Relaxed surfaces of Ba2FeO3Br (P4/nmm)

Miller indices refer to the conventional cell with roughly a = 4.1 Å, c = 16.0 Å. A slab's termination, or an adsorbate's site, needn't be the most stable one. Unless it was free, the lattice is the bulk crystal's, which may come from another functional.

A (001) slab (8 Ba, 4 Br, 4 Fe and 12 O atoms), relaxed in r2SCAN+rVV10+U:
28
Lattice="5.7447 0 0 0 5.7443 0 0 0 29.1444" pbc="T T F"
Br 0 1.436 7.847
Br 2.872 4.308 7.847
Ba 2.872 1.436 9.352
Ba 0 4.308 9.352
O 1.436 0 11.136
O 4.309 0 11.136
O 1.436 2.872 11.136
O 4.309 2.872 11.136
Fe 0 1.436 11.458
Fe 2.872 4.308 11.458
Ba 2.872 1.436 13.119
Ba 0 4.308 13.119
O 0 1.436 13.345
O 2.872 4.308 13.345
O 2.872 1.436 15.799
O 0 4.308 15.799
Ba 0 1.436 16.026
Ba 2.872 4.308 16.026
Fe 2.872 1.436 17.686
Fe 0 4.308 17.686
O 1.436 0 18.009
O 4.309 0 18.009
O 1.436 2.872 18.009
O 4.309 2.872 18.009
Ba 0 1.436 19.793
Ba 2.872 4.308 19.793
Br 2.872 1.436 21.298
Br 0 4.308 21.298
